Relaxed structures: Pm-3m MgPd(100) on Fm-3m TaN(100)

5 cells of MgPd(100) on 5 of TaN(100), with [01-2] along [01-3]; the film is strained by −1.2% and −1.2% in the plane and +2.2% along its normal. The learned potential PET-MAD placed the film on the substrate, for up to three pairs of terminations. DFT then relaxed up to 6 Å on each side of the interface, with the rest of the substrate held and the rest of the film rigid, and the same atoms of each slab alone.

The interface (20 Mg, 30 N, 20 Pd and 30 Ta atoms), relaxed in r2SCAN+rVV10:
100
Lattice="3.1032 6.2063 0 -6.2063 3.1032 0 0 0 38.4" pbc="T T F"
N -3.381 3.003 6.869
N -0.277 3.003 6.869
N -3.381 6.106 6.869
N -0.277 6.106 6.869
N 2.826 6.106 6.869
Ta -1.831 1.448 7.23
Ta -4.934 4.551 7.23
Ta -1.831 4.551 7.23
Ta 1.272 4.551 7.23
Ta -1.831 7.654 7.23
Ta -3.341 3.025 9.155
Ta -0.238 3.025 9.155
Ta -3.341 6.128 9.155
Ta -0.238 6.128 9.155
Ta 2.865 6.128 9.155
N -1.789 1.476 9.406
N -4.892 4.58 9.406
N -1.789 4.58 9.406
N 1.314 4.58 9.406
N -1.789 7.683 9.406
N -3.404 3.011 11.41
N -0.301 3.011 11.41
N -3.404 6.114 11.41
N -0.301 6.114 11.41
N 2.802 6.114 11.41
Ta -1.844 1.462 11.621
Ta -4.947 4.565 11.621
Ta -1.844 4.565 11.621
Ta 1.259 4.565 11.621
Ta -1.844 7.668 11.621
Ta 0.01 0.093 13.597
Ta -3.066 3.185 13.596
Ta 0.026 3.178 13.598
Ta -3.084 6.281 13.603
Ta 0.038 6.269 13.6
N -1.539 7.833 13.863
N -1.554 1.618 13.969
N -4.649 4.707 13.954
N -1.552 4.725 13.964
N 1.561 4.725 13.958
N -0.075 3.125 15.726
N -3.151 6.22 15.909
N 3.041 6.199 15.93
N -0.077 6.268 15.923
N -3.211 3.116 15.952
Ta -1.678 7.75 16.033
Ta -1.593 1.578 16.168
Ta -1.606 4.639 16.168
Ta 1.429 4.646 16.153
Ta -4.744 4.72 16.157
N -1.594 7.797 18.068
Ta -0.047 0.194 18.182
Ta -2.989 3.12 18.183
Ta -0.059 6.081 18.176
Ta -3.303 6.245 18.174
Ta -0.062 3.127 18.331
N -1.639 1.551 18.51
N -4.674 4.654 18.476
N -1.627 4.716 18.505
N 1.529 4.707 18.473
Pd -2.418 1.269 20.602
Pd -4.412 3.851 20.586
Pd 2.336 4.965 20.585
Pd -1.893 5.504 20.596
Pd -0.045 3.121 20.901
Mg -1.596 7.779 22.021
Mg -0.341 0.879 22.232
Mg -2.285 3.42 22.229
Mg 0.257 5.356 22.233
Mg -4.012 5.927 22.23
Pd -2.539 1.27 23.821
Pd -4.4 3.727 23.822
Pd 2.454 4.97 23.827
Pd -1.893 5.617 23.819
Pd -0.042 3.119 23.853
Mg -0.358 0.948 25.445
Mg -2.214 3.436 25.444
Mg 0.273 5.292 25.444
Mg -4.076 5.907 25.445
Mg -1.592 7.774 25.436
Pd -0.041 3.119 27.096
Pd -4.386 3.74 27.096
Pd 2.441 4.981 27.096
Pd -1.903 5.602 27.096
Pd 0.579 7.464 27.096
Mg -0.352 0.947 28.678
Mg -2.214 3.429 28.678
Mg 0.269 5.291 28.678
Mg -4.076 5.912 28.678
Mg -1.593 7.774 28.678
Pd -0.043 3.119 30.316
Pd -4.387 3.74 30.316
Pd 2.44 4.981 30.316
Pd -1.904 5.602 30.316
Pd 0.578 7.464 30.316
Mg -0.356 0.949 31.813
Mg -2.218 3.431 31.813
Mg 0.265 5.293 31.813
Mg -4.08 5.914 31.813
Mg -1.597 7.776 31.813

The strained slab of Pm-3m MgPd(100) alone (20 Mg and 20 Pd atoms), relaxed in r2SCAN+rVV10:
40
Lattice="3.1032 6.2063 0 -6.2063 3.1032 0 0 0 24" pbc="T T F"
Pd -0.201 3.056 6.434
Pd -4.545 3.674 6.434
Pd 2.28 4.916 6.434
Pd -2.063 5.537 6.434
Pd 0.418 7.398 6.434
Mg -0.512 0.882 7.883
Mg -2.373 3.364 7.884
Mg 0.109 5.227 7.886
Mg -4.236 5.847 7.884
Mg -1.754 7.709 7.885
Pd -0.201 3.054 9.533
Pd -4.546 3.675 9.532
Pd 2.281 4.916 9.533
Pd -2.064 5.536 9.533
Pd 0.42 7.399 9.533
Mg -0.511 0.882 11.119
Mg -2.373 3.364 11.119
Mg 0.109 5.226 11.119
Mg -4.235 5.847 11.119
Mg -1.753 7.709 11.119
Pd -0.201 3.054 12.75
Pd -4.545 3.675 12.75
Pd 2.282 4.916 12.75
Pd -2.063 5.537 12.75
Pd 0.42 7.398 12.75
Mg -0.511 0.881 14.332
Mg -2.373 3.364 14.332
Mg 0.109 5.226 14.332
Mg -4.235 5.847 14.332
Mg -1.753 7.708 14.332
Pd -0.202 3.054 15.971
Pd -4.546 3.675 15.971
Pd 2.28 4.916 15.971
Pd -2.064 5.537 15.971
Pd 0.419 7.398 15.971
Mg -0.515 0.883 17.467
Mg -2.377 3.366 17.467
Mg 0.105 5.228 17.467
Mg -4.239 5.848 17.467
Mg -1.756 7.71 17.467

The interface (20 Mg, 30 N, 20 Pd and 30 Ta atoms), relaxed in r2SCAN+rVV10:
100
Lattice="3.1032 6.2063 0 -6.2063 3.1032 0 0 0 38.4" pbc="T T F"
N -3.381 3.003 6.766
N -0.277 3.003 6.766
N -3.381 6.106 6.766
N -0.277 6.106 6.766
N 2.826 6.106 6.766
Ta -1.831 1.448 7.127
Ta -4.934 4.551 7.127
Ta -1.831 4.551 7.127
Ta 1.272 4.551 7.127
Ta -1.831 7.654 7.127
Ta -3.341 3.025 9.052
Ta -0.238 3.025 9.052
Ta -3.341 6.128 9.052
Ta -0.238 6.128 9.052
Ta 2.865 6.128 9.052
N -1.789 1.476 9.303
N -4.892 4.58 9.303
N -1.789 4.58 9.303
N 1.314 4.58 9.303
N -1.789 7.683 9.303
N -3.404 3.011 11.307
N -0.301 3.011 11.307
N -3.404 6.114 11.307
N -0.301 6.114 11.307
N 2.802 6.114 11.307
Ta -1.844 1.462 11.518
Ta -4.947 4.565 11.518
Ta -1.844 4.565 11.518
Ta 1.259 4.565 11.518
Ta -1.844 7.668 11.518
Ta 0.007 0.09 13.489
Ta -3.096 3.198 13.514
Ta 0.017 3.187 13.51
Ta -3.1 6.31 13.509
Ta 0.017 6.304 13.504
N -1.554 4.749 13.774
N -1.574 1.642 13.872
N -4.659 4.748 13.867
N 1.535 4.734 13.874
N -1.554 7.833 13.864
N -0.054 0.057 15.566
N -3.128 3.159 15.818
N -0.07 3.204 15.823
N -3.148 6.215 15.83
N -0.109 6.243 15.842
Ta -1.639 4.679 15.986
Ta -1.591 1.542 16.1
Ta -4.79 4.669 16.098
Ta 1.541 4.729 16.098
Ta -1.645 7.867 16.096
N -1.596 4.712 18.026
Ta -0.027 2.988 18.064
Ta -3.312 3.114 18.062
Ta 0.11 6.285 18.059
Ta -3.2 6.418 18.063
Ta -0.055 0.046 18.313
N -1.629 1.672 18.49
N -4.633 4.729 18.473
N 1.419 4.675 18.48
N -1.575 7.729 18.474
Mg -1.818 2.439 20.672
Mg 0.638 4.488 20.677
Mg -3.886 4.884 20.66
Mg -1.43 6.963 20.664
Mg 3.025 6.244 21.164
Pd -1.626 4.695 22.322
Pd 0.261 2.314 22.38
Pd -4.005 2.811 22.38
Pd 0.745 6.577 22.371
Pd -3.507 7.064 22.378
Mg -1.902 2.511 24.014
Mg 0.552 4.417 24.013
Mg -3.806 4.965 24.018
Mg 3.026 6.242 24.037
Mg -1.351 6.871 24.017
Pd -1.628 4.689 25.641
Pd 0.239 2.222 25.656
Pd -4.097 2.822 25.658
Pd 0.84 6.558 25.656
Pd -3.497 7.158 25.656
Mg -1.94 2.516 27.313
Mg 0.542 4.378 27.313
Mg -3.802 4.999 27.313
Mg 3.025 6.24 27.313
Mg -1.32 6.861 27.313
Pd 0.233 2.207 28.876
Pd -4.111 2.827 28.876
Pd -1.629 4.689 28.876
Pd 0.854 6.551 28.876
Pd -3.49 7.172 28.876
Mg -1.941 2.515 30.511
Mg 0.541 4.377 30.511
Mg -3.803 4.998 30.511
Mg 3.024 6.239 30.511
Mg -1.32 6.86 30.511
Pd 0.23 2.205 31.947
Pd -4.114 2.826 31.947
Pd -1.631 4.688 31.947
Pd 0.851 6.55 31.947
Pd -3.493 7.17 31.947

The strained slab of Pm-3m MgPd(100) alone (20 Mg and 20 Pd atoms), relaxed in r2SCAN+rVV10:
40
Lattice="3.1032 6.2063 0 -6.2063 3.1032 0 0 0 24" pbc="T T F"
Mg -2.074 2.438 6.48
Mg 0.408 4.299 6.48
Mg -3.936 4.92 6.48
Mg 2.89 6.161 6.48
Mg -1.454 6.782 6.479
Pd 0.098 2.127 7.972
Pd -4.247 2.748 7.972
Pd -1.764 4.61 7.972
Pd 0.718 6.472 7.972
Pd -3.626 7.092 7.972
Mg -2.074 2.438 9.604
Mg 0.408 4.299 9.604
Mg -3.936 4.92 9.604
Mg 2.891 6.161 9.604
Mg -1.453 6.782 9.604
Pd 0.098 2.127 11.209
Pd -4.246 2.748 11.209
Pd -1.764 4.609 11.209
Pd 0.719 6.472 11.209
Pd -3.626 7.092 11.209
Mg -2.074 2.437 12.837
Mg 0.408 4.299 12.837
Mg -3.936 4.92 12.837
Mg 2.891 6.161 12.837
Mg -1.454 6.782 12.837
Pd 0.099 2.128 14.4
Pd -4.245 2.748 14.4
Pd -1.762 4.61 14.4
Pd 0.72 6.472 14.4
Pd -3.624 7.093 14.4
Mg -2.075 2.436 16.035
Mg 0.408 4.298 16.035
Mg -3.937 4.919 16.035
Mg 2.89 6.16 16.035
Mg -1.454 6.781 16.035
Pd 0.096 2.126 17.471
Pd -4.248 2.747 17.471
Pd -1.765 4.609 17.471
Pd 0.717 6.471 17.471
Pd -3.627 7.091 17.471
